Relaxed structures: I4/m Ti4O5(101) on Pnnm Ti2Se(010)

3 cells of Ti4O5(101) on 2 of Ti2Se(010), with [010] along [001]; the film is strained by +4.1% and +0.2% in the plane and −1.7% along its normal. The learned potential PET-MAD placed the film on the substrate, for up to three pairs of terminations. DFT then relaxed up to 6 Å on each side of the interface, with the rest of the substrate held and the rest of the film rigid, and the same atoms of each slab alone.

The interface (60 O, 24 Se and 96 Ti atoms), relaxed in r2SCAN+rVV10:
180
Lattice="-6.8621 0 0 -3.4311 -11.706 0 0 0 40.96" pbc="T T F"
Se -6.864 -2.117 6.502
Se -3.433 -2.117 6.502
Ti -6.864 -11.459 7.416
Ti -3.433 -11.459 7.416
Se -6.861 -8.791 7.377
Se -3.43 -8.791 7.377
Ti -8.58 -6.793 7.576
Ti -5.149 -6.793 7.576
Ti -6.864 -4.452 7.622
Ti -3.433 -4.452 7.622
Ti -5.146 -1.724 8.412
Ti -1.715 -1.724 8.412
Ti -8.576 -9.994 8.985
Ti -5.145 -9.994 8.985
Ti -6.862 -7.209 9.708
Ti -3.431 -7.209 9.708
Ti -5.146 -4.87 9.713
Ti -1.714 -4.87 9.713
Se -6.861 -3.01 9.928
Se -3.43 -3.01 9.928
Ti -6.864 -0.34 10.241
Ti -3.433 -0.34 10.241
Se -6.861 -9.51 10.853
Se -3.43 -9.51 10.853
Se -8.579 -6.639 11.623
Se -5.148 -6.639 11.623
Ti -5.147 -2.225 11.627
Ti -1.716 -2.225 11.627
Ti -6.862 -4.778 12.088
Ti -3.431 -4.778 12.088
Ti -8.578 -10.631 12.427
Ti -5.147 -10.631 12.427
Ti -6.862 -8.06 12.905
Ti -3.431 -8.06 12.905
Se -6.862 -0.794 12.896
Se -3.431 -0.794 12.896
Se -5.147 -3.665 13.706
Se -1.716 -3.665 13.706
Ti -8.578 -6.201 14.303
Ti -5.147 -6.201 14.303
Se -8.578 -8.838 14.635
Se -5.147 -8.838 14.635
Ti -6.862 -10.702 14.772
Ti -3.431 -10.702 14.772
Ti -5.147 -1.343 14.804
Ti -1.716 -1.343 14.804
Ti -6.863 -4.17 15.531
Ti -3.443 -4.171 15.553
Ti -6.902 -7.558 16.159
Ti -3.412 -7.557 16.151
Ti -8.528 -10.434 16.961
Ti -5.103 -10.401 17.009
Se -1.721 -2.912 17.034
Ti -6.869 -1.002 17.04
Ti -3.342 -0.979 17.036
Se -5.128 -2.83 17.057
Ti -1.772 -5.553 17.37
Ti -5.186 -5.477 17.372
Se -5.16 -8.009 17.94
Se -8.615 -8.116 18.107
Ti -6.876 -3.543 18.759
Ti -3.468 -3.492 18.88
Se -10.078 -11.11 19.045
Se -6.597 -11.077 19.082
Ti -4.973 -1.244 19.322
Ti -6.901 -6.813 19.473
Ti -3.639 -6.963 19.802
Ti -4.776 -9.415 19.939
Se -1.842 -5.078 19.897
Se -5.256 -5.008 19.958
Ti -1.335 -1.386 20.245
Ti -8.236 -9.386 20.45
Ti -5.531 -2.771 21.421
O -7.57 -3.077 21.737
Ti -9.697 -11.498 21.762
O -7.715 -10.93 21.828
Ti -5.704 -10.627 21.78
Ti -8.66 -6.694 21.774
Ti -5.919 -7.656 21.899
O -3.915 -6.949 21.877
Ti -2.781 -3.599 21.898
O -1.325 -0.558 22.252
O -8.171 -8.416 22.365
Ti -3.463 -8.86 22.453
O -4.645 -4.219 22.564
Ti -3.523 -1.056 22.554
Ti -6.678 -4.787 22.706
O -5.531 -1.42 23.002
O -1.96 -5.235 23.099
O -5.505 -9.285 23.183
Ti -3.962 -5.803 23.529
Ti -0.582 -1.962 23.479
Ti -7.5 -9.849 23.589
O -9.56 -10.383 23.765
O -5.979 -6.477 23.773
O -2.622 -2.546 23.758
O -7.061 -11.593 24.464
O -3.587 -7.654 24.45
O -7 -3.713 24.466
Ti -5.675 -0.511 24.833
Ti -5.625 -8.277 24.885
Ti -2.171 -4.372 24.874
O -7.688 -8.664 25.249
O -0.868 -0.862 25.201
O -4.229 -4.776 25.272
Ti -2.916 -9.256 25.534
Ti -6.292 -5.359 25.505
Ti -2.902 -1.442 25.531
O -4.81 -2.035 25.841
O -4.834 -9.83 25.885
O -8.211 -5.924 25.856
Ti -6.771 -10.362 26.129
Ti -3.275 -6.442 26.117
Ti -6.754 -2.5 26.112
O -8.866 -10.919 26.435
O -5.412 -7.004 26.47
O -1.992 -3.096 26.451
Ti -4.015 -11.367 26.906
Ti -7.446 -7.465 26.906
Ti -4.015 -3.563 26.906
O -2.657 -8.113 27.256
O -6.088 -4.211 27.256
O -2.657 -0.309 27.256
O -7.033 -9.338 27.912
O -3.602 -5.436 27.912
O -7.033 -1.534 27.912
Ti -9.101 -9.988 28.258
Ti -5.67 -6.086 28.258
Ti -2.239 -2.184 28.258
O -4.283 -10.393 28.695
O -7.714 -6.491 28.695
O -4.283 -2.588 28.695
Ti -6.345 -11.008 29.046
Ti -2.914 -7.106 29.046
Ti -6.345 -3.204 29.046
O -8.274 -11.523 29.306
O -4.843 -7.621 29.306
O -1.412 -3.719 29.306
Ti -6.778 -8.113 29.551
Ti -3.347 -4.211 29.551
Ti -6.778 -0.309 29.551
O -8.814 -8.753 29.916
O -5.383 -4.851 29.916
O -1.952 -0.949 29.916
Ti -3.986 -9.145 30.286
Ti -7.417 -5.243 30.286
Ti -3.986 -1.341 30.286
O -6.09 -9.762 30.672
O -2.659 -5.86 30.672
O -6.09 -1.958 30.672
O -3.6 -10.943 31.363
O -7.031 -7.041 31.363
O -3.6 -3.139 31.363
Ti -5.643 -11.58 31.672
Ti -9.074 -7.678 31.672
Ti -5.643 -3.776 31.672
O -4.259 -8.173 32.041
O -7.69 -4.271 32.041
O -4.259 -0.369 32.041
Ti -6.358 -8.688 32.434
Ti -2.927 -4.786 32.434
Ti -6.358 -0.884 32.434
O -8.239 -9.255 32.779
O -4.808 -5.353 32.779
O -1.377 -1.451 32.779
Ti -3.353 -9.728 33.197
Ti -6.784 -5.826 33.197
Ti -3.353 -1.924 33.197
O -5.579 -10.286 33.28
O -2.148 -6.383 33.28
O -5.579 -2.482 33.28
Ti -7.498 -10.994 33.606
Ti -4.067 -7.092 33.606
Ti -7.498 -3.19 33.606
O -9.501 -11.386 33.875
O -6.07 -7.484 33.875
O -2.639 -3.582 33.875
O -3.559 -8.58 34.564
O -6.99 -4.678 34.564
O -3.559 -0.776 34.564

The strained slab of I4/m Ti4O5(101) alone (60 O and 48 Ti atoms), relaxed in r2SCAN+rVV10:
108
Lattice="-6.8621 0 0 -3.4311 -11.706 0 0 0 25.92" pbc="T T F"
O -7.569 -10.97 6.482
Ti -5.567 -10.505 6.514
O -4.138 -7.068 6.482
Ti -2.136 -6.603 6.514
O -7.569 -3.166 6.482
Ti -5.567 -2.701 6.514
Ti -9.447 -11.464 6.881
Ti -6.016 -7.562 6.881
Ti -2.585 -3.66 6.881
O -8.127 -8.183 7.177
O -4.696 -4.281 7.177
O -1.265 -0.379 7.177
Ti -3.31 -8.681 7.576
Ti -6.741 -4.779 7.576
Ti -3.31 -0.877 7.576
O -5.378 -9.281 8.003
O -1.947 -5.379 8.003
O -5.378 -1.477 8.003
Ti -7.404 -9.748 8.178
Ti -3.973 -5.846 8.178
Ti -7.404 -1.944 8.178
O -9.398 -10.375 8.614
O -5.967 -6.473 8.614
O -2.536 -2.571 8.614
O -6.965 -11.508 9.321
O -3.534 -7.606 9.321
O -6.965 -3.704 9.321
Ti -5.548 -8.253 9.684
Ti -2.117 -4.351 9.684
Ti -5.548 -0.449 9.684
O -7.581 -8.719 10.034
O -4.15 -4.817 10.034
O -0.719 -0.915 10.034
Ti -2.806 -9.29 10.385
Ti -6.237 -5.388 10.385
Ti -2.806 -1.486 10.385
O -4.742 -9.835 10.68
O -8.173 -5.933 10.68
O -4.742 -2.031 10.68
Ti -6.662 -10.354 10.977
Ti -3.231 -6.452 10.977
Ti -6.662 -2.55 10.977
O -8.761 -10.938 11.305
O -5.33 -7.036 11.305
O -1.899 -3.134 11.305
Ti -3.931 -11.358 11.725
Ti -7.362 -7.456 11.725
Ti -3.931 -3.554 11.725
O -2.572 -8.104 12.075
O -6.003 -4.202 12.075
O -2.572 -0.3 12.075
O -6.949 -9.329 12.73
O -3.517 -5.427 12.73
O -6.949 -1.525 12.73
Ti -9.017 -9.979 13.076
Ti -5.586 -6.077 13.076
Ti -2.155 -2.175 13.076
O -4.199 -10.384 13.513
O -7.63 -6.482 13.513
O -4.199 -2.58 13.513
Ti -6.261 -10.999 13.864
Ti -2.829 -7.097 13.864
Ti -6.261 -3.195 13.864
O -8.189 -11.514 14.125
O -4.758 -7.612 14.125
O -1.327 -3.71 14.125
Ti -6.694 -8.104 14.37
Ti -3.263 -4.202 14.37
Ti -6.694 -0.3 14.37
O -8.73 -8.744 14.735
O -5.299 -4.842 14.735
O -1.868 -0.94 14.735
Ti -3.901 -9.136 15.105
Ti -7.332 -5.234 15.105
Ti -3.901 -1.332 15.105
O -6.005 -9.753 15.491
O -2.574 -5.851 15.491
O -6.005 -1.949 15.491
O -3.516 -10.934 16.182
O -6.947 -7.032 16.182
O -3.516 -3.13 16.182
Ti -5.559 -11.571 16.491
Ti -8.99 -7.669 16.491
Ti -5.559 -3.767 16.491
O -4.175 -8.164 16.86
O -7.606 -4.262 16.86
O -4.175 -0.36 16.86
Ti -6.274 -8.679 17.252
Ti -2.843 -4.777 17.252
Ti -6.274 -0.875 17.252
O -8.155 -9.246 17.598
O -4.724 -5.344 17.598
O -1.293 -1.442 17.598
Ti -3.268 -9.719 18.016
Ti -6.699 -5.817 18.016
Ti -3.268 -1.915 18.016
O -5.494 -10.277 18.099
O -2.063 -6.375 18.099
O -5.494 -2.473 18.099
Ti -7.413 -10.985 18.424
Ti -3.982 -7.083 18.424
Ti -7.414 -3.181 18.424
O -9.416 -11.377 18.694
O -5.985 -7.475 18.694
O -2.554 -3.573 18.694
O -3.475 -8.571 19.383
O -6.906 -4.669 19.383
O -3.475 -0.767 19.383

The interface (60 O, 24 Se and 96 Ti atoms), relaxed in r2SCAN+rVV10:
180
Lattice="-6.8621 0 0 -3.4311 -11.706 0 0 0 40.96" pbc="T T F"
Se -8.578 -6.662 6.593
Se -5.147 -6.662 6.593
Ti -5.151 -2.485 6.74
Ti -1.72 -2.485 6.74
Ti -6.861 -4.862 7.324
Ti -3.43 -4.862 7.324
Ti -8.578 -10.423 7.637
Ti -5.146 -10.423 7.637
Se -6.864 -0.704 7.657
Se -3.433 -0.704 7.657
Ti -6.863 -8.066 7.936
Ti -3.432 -8.066 7.936
Se -5.145 -3.689 8.809
Se -1.714 -3.689 8.809
Ti -8.577 -6.221 9.306
Ti -5.146 -6.221 9.306
Ti -6.862 -10.717 9.75
Ti -3.431 -10.717 9.75
Se -8.577 -8.83 9.686
Se -5.146 -8.83 9.686
Ti -5.146 -1.331 9.744
Ti -1.715 -1.331 9.744
Ti -6.861 -4.184 10.639
Ti -3.43 -4.184 10.639
Ti -6.864 -7.541 11.178
Ti -3.433 -7.541 11.178
Ti -8.578 -10.363 11.944
Ti -5.147 -10.363 11.944
Ti -6.862 -1.004 11.975
Ti -3.431 -1.004 11.975
Se -5.147 -2.868 12.112
Se -1.716 -2.868 12.112
Ti -5.147 -5.505 12.444
Ti -1.716 -5.505 12.444
Se -8.578 -8.041 13.042
Se -5.147 -8.041 13.042
Ti -6.862 -3.646 13.843
Ti -3.431 -3.646 13.843
Se -6.862 -10.912 13.851
Se -3.431 -10.912 13.851
Ti -5.147 -1.075 14.321
Ti -1.716 -1.075 14.321
Ti -6.862 -6.928 14.659
Ti -3.431 -6.928 14.659
Ti -8.551 -9.5 15.116
Ti -5.148 -9.494 15.119
Se -5.154 -5.061 15.145
Se -1.712 -5.066 15.156
Se -6.876 -2.197 15.927
Se -3.449 -2.204 15.911
Ti -6.87 -11.37 16.501
Ti -3.417 -11.343 16.509
Se -3.397 -8.657 16.782
Se -6.845 -8.698 16.86
Ti -3.405 -4.526 17.044
Ti -8.521 -6.821 17.082
Ti -5.137 -6.808 17.054
Ti -6.913 -4.504 17.101
Ti -5.197 -1.682 17.77
Ti -1.729 -1.687 17.752
Ti -8.508 -10.042 18.345
Ti -5.12 -10.005 18.266
Se -3.434 -3.04 19.138
Ti -3.417 -6.959 19.178
Ti -6.85 -7.382 19.289
Ti -5.267 -4.969 19.266
Se -6.907 -2.955 19.397
Ti -3.441 -0.459 19.497
Ti -0.354 -0.284 19.936
Se -3.355 -9.278 19.98
Se -6.666 -9.75 20.288
Ti -8.093 -5.293 20.265
Ti -1.977 -2.559 21.225
Ti -8.67 -10.595 21.527
Ti -5.367 -6.51 21.494
O -7.425 -6.976 21.557
O -3.887 -11.156 21.862
Ti -2.687 -7.526 21.878
Ti -6.034 -3.657 21.852
O -3.956 -3.093 21.902
Ti -6.089 -11.525 22.084
O -8.097 -4.225 22.204
O -4.635 -8.109 22.433
Ti -3.273 -4.866 22.409
Ti -6.656 -8.756 22.622
O -4.647 -0.383 22.559
Ti -6.744 -1.05 22.863
O -8.713 -9.181 22.994
O -5.31 -5.249 23.045
O -1.825 -1.528 23.053
Ti -7.34 -5.721 23.242
Ti -3.86 -9.68 23.339
Ti -3.796 -1.896 23.433
O -2.475 -6.373 23.666
O -5.851 -10.316 23.769
O -5.865 -2.61 23.766
O -6.863 -7.516 24.33
O -3.386 -3.716 24.41
O -3.392 -11.426 24.498
Ti -8.863 -8.223 24.782
Ti -5.377 -4.321 24.813
Ti -1.945 -0.451 24.813
O -4.048 -8.669 25.145
O -7.439 -4.801 25.127
O -4.014 -0.907 25.216
Ti -6.114 -9.138 25.442
Ti -2.713 -5.322 25.488
Ti -6.127 -1.458 25.486
O -7.996 -9.782 25.783
O -4.631 -5.92 25.791
O -1.18 -2.009 25.828
Ti -3.063 -10.25 26.094
Ti -6.544 -6.469 26.068
Ti -3.076 -2.549 26.093
O -5.257 -10.834 26.384
O -8.643 -6.984 26.389
O -5.203 -3.115 26.434
Ti -7.237 -11.345 26.85
Ti -3.806 -7.443 26.85
Ti -7.237 -3.541 26.85
O -5.879 -8.091 27.2
O -2.448 -4.189 27.2
O -5.879 -0.287 27.2
O -3.393 -9.315 27.855
O -6.824 -5.413 27.855
O -3.393 -1.511 27.855
Ti -5.462 -9.966 28.201
Ti -2.031 -6.064 28.201
Ti -5.462 -2.162 28.201
O -7.506 -10.37 28.638
O -4.074 -6.468 28.638
O -7.506 -2.566 28.638
Ti -9.567 -10.986 28.989
Ti -6.136 -7.084 28.989
Ti -2.705 -3.182 28.989
O -4.634 -11.5 29.25
O -8.065 -7.598 29.25
O -4.634 -3.696 29.25
Ti -3.138 -8.09 29.495
Ti -6.569 -4.188 29.495
Ti -3.138 -0.286 29.495
O -5.175 -8.731 29.86
O -1.743 -4.829 29.86
O -5.174 -0.927 29.86
Ti -7.208 -9.123 30.23
Ti -3.777 -5.221 30.23
Ti -7.208 -1.319 30.23
O -9.312 -9.739 30.616
O -5.881 -5.837 30.616
O -2.45 -1.935 30.616
O -6.822 -10.921 31.307
O -3.391 -7.019 31.307
O -6.822 -3.117 31.307
Ti -8.866 -11.557 31.616
Ti -5.434 -7.655 31.616
Ti -2.003 -3.753 31.616
O -7.482 -8.15 31.985
O -4.051 -4.248 31.985
O -0.62 -0.346 31.985
Ti -2.719 -8.666 32.377
Ti -6.15 -4.764 32.377
Ti -2.719 -0.862 32.377
O -4.6 -9.232 32.723
O -8.031 -5.33 32.723
O -4.6 -1.428 32.723
Ti -6.575 -9.706 33.141
Ti -3.144 -5.804 33.141
Ti -6.575 -1.902 33.141
O -8.801 -10.263 33.224
O -5.37 -6.361 33.224
O -1.939 -2.459 33.224
Ti -3.858 -10.972 33.549
Ti -7.289 -7.07 33.549
Ti -3.858 -3.168 33.549
O -5.861 -11.363 33.819
O -2.43 -7.461 33.819
O -5.861 -3.559 33.819
O -6.782 -8.558 34.508
O -3.351 -4.656 34.508
O -6.782 -0.754 34.508

The interface (60 O, 24 Se and 96 Ti atoms), relaxed in r2SCAN+rVV10:
180
Lattice="-6.8621 0 0 -3.4311 -11.706 0 0 0 40.96" pbc="T T F"
Se -6.864 -2.117 6.684
Se -3.433 -2.117 6.684
Ti -6.864 -11.459 7.598
Ti -3.433 -11.459 7.598
Se -6.861 -8.791 7.558
Se -3.43 -8.791 7.558
Ti -8.58 -6.793 7.757
Ti -5.149 -6.793 7.757
Ti -6.864 -4.452 7.803
Ti -3.433 -4.452 7.803
Ti -5.146 -1.724 8.593
Ti -1.715 -1.724 8.593
Ti -8.576 -9.994 9.167
Ti -5.145 -9.994 9.167
Ti -6.862 -7.209 9.89
Ti -3.431 -7.209 9.89
Ti -5.146 -4.87 9.895
Ti -1.714 -4.87 9.895
Se -6.861 -3.01 10.11
Se -3.43 -3.01 10.11
Ti -6.864 -0.34 10.422
Ti -3.433 -0.34 10.422
Se -6.861 -9.51 11.034
Se -3.43 -9.51 11.034
Se -8.579 -6.639 11.804
Se -5.148 -6.639 11.804
Ti -5.147 -2.225 11.808
Ti -1.716 -2.225 11.808
Ti -6.862 -4.778 12.27
Ti -3.431 -4.778 12.27
Ti -8.578 -10.631 12.608
Ti -5.147 -10.631 12.608
Ti -6.862 -8.06 13.086
Ti -3.431 -8.06 13.086
Se -6.862 -0.794 13.078
Se -3.431 -0.794 13.078
Se -5.147 -3.665 13.887
Se -1.716 -3.665 13.887
Ti -8.578 -6.201 14.485
Ti -5.147 -6.201 14.485
Se -8.578 -8.838 14.817
Se -5.147 -8.838 14.817
Ti -6.862 -10.702 14.954
Ti -3.431 -10.702 14.954
Ti -5.147 -1.343 14.985
Ti -1.716 -1.343 14.985
Ti -3.428 -4.163 15.717
Ti -6.875 -4.148 15.731
Ti -6.878 -7.57 16.318
Ti -3.426 -7.559 16.357
Ti -8.509 -10.415 17.133
Ti -5.125 -10.374 17.15
Se -5.131 -2.879 17.204
Ti -6.811 -1.012 17.219
Se -1.755 -2.845 17.276
Ti -3.435 -0.973 17.315
Ti -5.215 -5.481 17.506
Ti -1.746 -5.5 17.526
Se -8.52 -8.112 18.223
Se -5.235 -8.013 18.207
Se -3.301 -10.89 19.028
Ti -6.851 -3.52 18.955
Ti -3.575 -3.267 19.193
Se -6.674 -10.907 19.262
Ti -3.378 -6.721 19.359
Ti -1.428 -1.149 19.551
Ti -7.047 -6.818 19.802
Ti -5.066 -1.006 20.036
Se -5.19 -5.081 20.084
Se -1.88 -4.847 20.092
Ti -4.736 -8.851 20.527
Ti -8.537 -9.607 20.747
O -3.97 -2.439 21.26
O -3.879 -10.273 21.661
Ti -5.949 -3.095 21.739
Ti -6.022 -10.911 21.826
Ti -2.376 -6.969 21.832
O -7.25 -6.45 21.776
O -8.145 -11.484 21.921
O -4.488 -7.66 22.222
Ti -3.198 -4.175 22.3
O -7.831 -3.665 22.343
Ti -6.595 -8.197 22.353
Ti -6.75 -0.366 22.423
O -8.706 -8.722 22.701
O -1.802 -0.879 22.674
O -5.143 -4.624 22.922
Ti -3.724 -1.373 23.036
Ti -3.78 -9.231 23.324
Ti -6.999 -5.245 23.285
O -5.757 -1.925 23.386
O -2.345 -5.755 23.481
O -5.767 -9.76 23.551
Ti -7.8 -10.277 23.683
Ti -4.387 -6.263 23.763
Ti -0.946 -2.335 23.813
O -2.972 -3.028 24.124
O -9.796 -10.893 24.181
O -6.346 -7.006 24.206
O -3.926 -0.294 24.83
O -3.878 -8.004 24.927
O -7.359 -4.125 24.93
Ti -2.534 -4.836 25.233
Ti -5.973 -0.976 25.181
Ti -5.908 -8.732 25.291
O -7.947 -9.219 25.548
O -4.57 -5.291 25.61
O -1.175 -1.366 25.63
Ti -3.211 -9.745 25.924
Ti -6.625 -5.847 25.928
Ti -3.227 -1.953 25.913
O -5.158 -10.32 26.245
O -8.548 -6.393 26.218
O -5.143 -2.491 26.225
Ti -7.094 -10.841 26.525
Ti -7.057 -2.982 26.54
Ti -3.611 -6.882 26.55
O -9.164 -11.415 26.846
O -5.733 -7.513 26.846
O -2.302 -3.611 26.846
Ti -7.78 -7.919 27.283
Ti -4.349 -4.017 27.283
Ti -0.918 -0.115 27.283
O -2.991 -8.568 27.633
O -6.422 -4.665 27.633
O -2.991 -0.763 27.633
O -7.367 -9.792 28.289
O -3.936 -5.89 28.289
O -7.367 -1.988 28.289
Ti -9.435 -10.442 28.635
Ti -6.004 -6.54 28.635
Ti -2.573 -2.638 28.635
O -4.617 -10.847 29.072
O -8.048 -6.945 29.072
O -4.617 -3.043 29.072
Ti -6.679 -11.462 29.423
Ti -3.248 -7.56 29.423
Ti -6.679 -3.658 29.423
O -5.182 -8.064 29.661
O -1.751 -4.162 29.661
O -5.182 -0.26 29.661
Ti -7.112 -8.578 29.954
Ti -3.681 -4.676 29.954
Ti -0.25 -0.774 29.954
O -9.161 -9.187 30.319
O -5.73 -5.285 30.319
O -2.298 -1.383 30.319
Ti -4.329 -9.594 30.633
Ti -7.76 -5.692 30.633
Ti -4.329 -1.79 30.633
O -6.388 -10.235 31.045
O -2.957 -6.333 31.045
O -6.388 -2.431 31.045
O -3.894 -11.4 31.73
O -7.326 -7.498 31.73
O -3.894 -3.596 31.73
Ti -2.5 -8.104 32.131
Ti -5.931 -4.202 32.131
Ti -2.5 -0.3 32.131
O -4.52 -8.683 32.401
O -7.951 -4.781 32.401
O -4.52 -0.879 32.401
Ti -6.635 -9.218 32.847
Ti -3.204 -5.316 32.847
Ti -6.635 -1.414 32.847
O -8.614 -9.706 33.152
O -5.183 -5.804 33.152
O -1.752 -1.902 33.152
Ti -3.776 -10.435 33.49
Ti -7.208 -6.533 33.49
Ti -3.776 -2.631 33.49
O -5.732 -10.8 33.838
O -2.301 -6.898 33.838
O -5.732 -2.996 33.838
Ti -7.743 -11.326 33.856
Ti -4.311 -7.424 33.856
Ti -7.743 -3.522 33.856
O -6.29 -7.929 34.351
O -2.859 -4.027 34.351
O -6.29 -0.125 34.351

The strained slab of I4/m Ti4O5(101) alone (60 O and 48 Ti atoms), relaxed in r2SCAN+rVV10:
108
Lattice="-6.8621 0 0 -3.4311 -11.706 0 0 0 25.92" pbc="T T F"
O -3.961 -10.348 6.558
O -7.392 -6.446 6.558
O -3.961 -2.544 6.558
O -7.915 -11.376 7.027
Ti -5.929 -10.891 7.047
O -4.484 -7.474 7.027
Ti -2.498 -6.989 7.047
O -1.053 -3.572 7.027
Ti -5.929 -3.087 7.047
Ti -6.382 -7.815 7.386
Ti -2.951 -3.913 7.386
Ti -6.382 -0.011 7.386
O -8.488 -8.579 7.778
O -5.057 -4.677 7.777
O -1.626 -0.775 7.778
Ti -3.623 -9.097 8.068
Ti -7.054 -5.195 8.068
Ti -3.623 -1.293 8.068
O -5.823 -9.647 8.497
O -2.392 -5.745 8.497
O -5.823 -1.843 8.497
Ti -7.851 -10.184 8.789
Ti -4.42 -6.282 8.789
Ti -0.989 -2.38 8.789
O -9.816 -10.807 9.22
O -6.385 -6.905 9.22
O -2.954 -3.003 9.22
O -3.929 -8.054 9.844
O -7.361 -4.152 9.844
O -3.93 -0.25 9.844
Ti -5.976 -8.717 10.246
Ti -2.545 -4.815 10.246
Ti -5.976 -0.913 10.246
O -8 -9.112 10.602
O -4.569 -5.21 10.602
O -1.138 -1.308 10.602
Ti -3.201 -9.712 10.96
Ti -6.632 -5.81 10.96
Ti -3.201 -1.908 10.96
O -5.143 -10.264 11.231
O -8.574 -6.362 11.231
O -5.143 -2.46 11.231
Ti -7.083 -10.766 11.508
Ti -3.652 -6.864 11.508
Ti -7.083 -2.962 11.508
O -9.156 -11.373 11.841
O -5.725 -7.471 11.841
O -2.294 -3.569 11.841
Ti -7.772 -7.877 12.278
Ti -4.34 -3.975 12.278
Ti -0.909 -0.073 12.278
O -2.982 -8.525 12.628
O -6.413 -4.623 12.628
O -2.982 -0.721 12.628
O -7.358 -9.75 13.284
O -3.927 -5.848 13.284
O -7.358 -1.946 13.284
Ti -9.427 -10.4 13.629
Ti -5.996 -6.498 13.629
Ti -2.565 -2.596 13.629
O -4.609 -10.805 14.066
O -8.04 -6.903 14.066
O -4.609 -3.001 14.066
Ti -6.67 -11.42 14.418
Ti -3.239 -7.518 14.418
Ti -6.67 -3.616 14.418
O -5.173 -8.022 14.656
O -1.743 -4.12 14.656
O -5.174 -0.218 14.656
Ti -7.104 -8.536 14.949
Ti -3.673 -4.634 14.949
Ti -0.242 -0.732 14.949
O -9.152 -9.145 15.314
O -5.721 -5.243 15.314
O -2.29 -1.341 15.314
Ti -4.321 -9.552 15.628
Ti -7.752 -5.65 15.628
Ti -4.321 -1.748 15.628
O -6.38 -10.193 16.039
O -2.949 -6.291 16.039
O -6.38 -2.389 16.039
O -3.886 -11.358 16.725
O -7.317 -7.456 16.725
O -3.886 -3.554 16.725
Ti -2.491 -8.062 17.126
Ti -5.922 -4.16 17.126
Ti -2.491 -0.258 17.126
O -4.511 -8.641 17.395
O -7.942 -4.739 17.395
O -4.511 -0.837 17.395
Ti -6.626 -9.176 17.842
Ti -3.195 -5.274 17.842
Ti -6.626 -1.372 17.842
O -8.606 -9.664 18.147
O -5.175 -5.762 18.147
O -1.744 -1.86 18.147
Ti -3.768 -10.393 18.485
Ti -7.199 -6.491 18.485
Ti -3.768 -2.589 18.485
O -5.724 -10.758 18.833
O -2.293 -6.856 18.833
O -5.724 -2.954 18.833
Ti -7.734 -11.284 18.851
Ti -4.303 -7.382 18.851
Ti -7.734 -3.48 18.851
O -6.282 -7.887 19.346
O -2.851 -3.985 19.346
O -6.282 -0.083 19.346
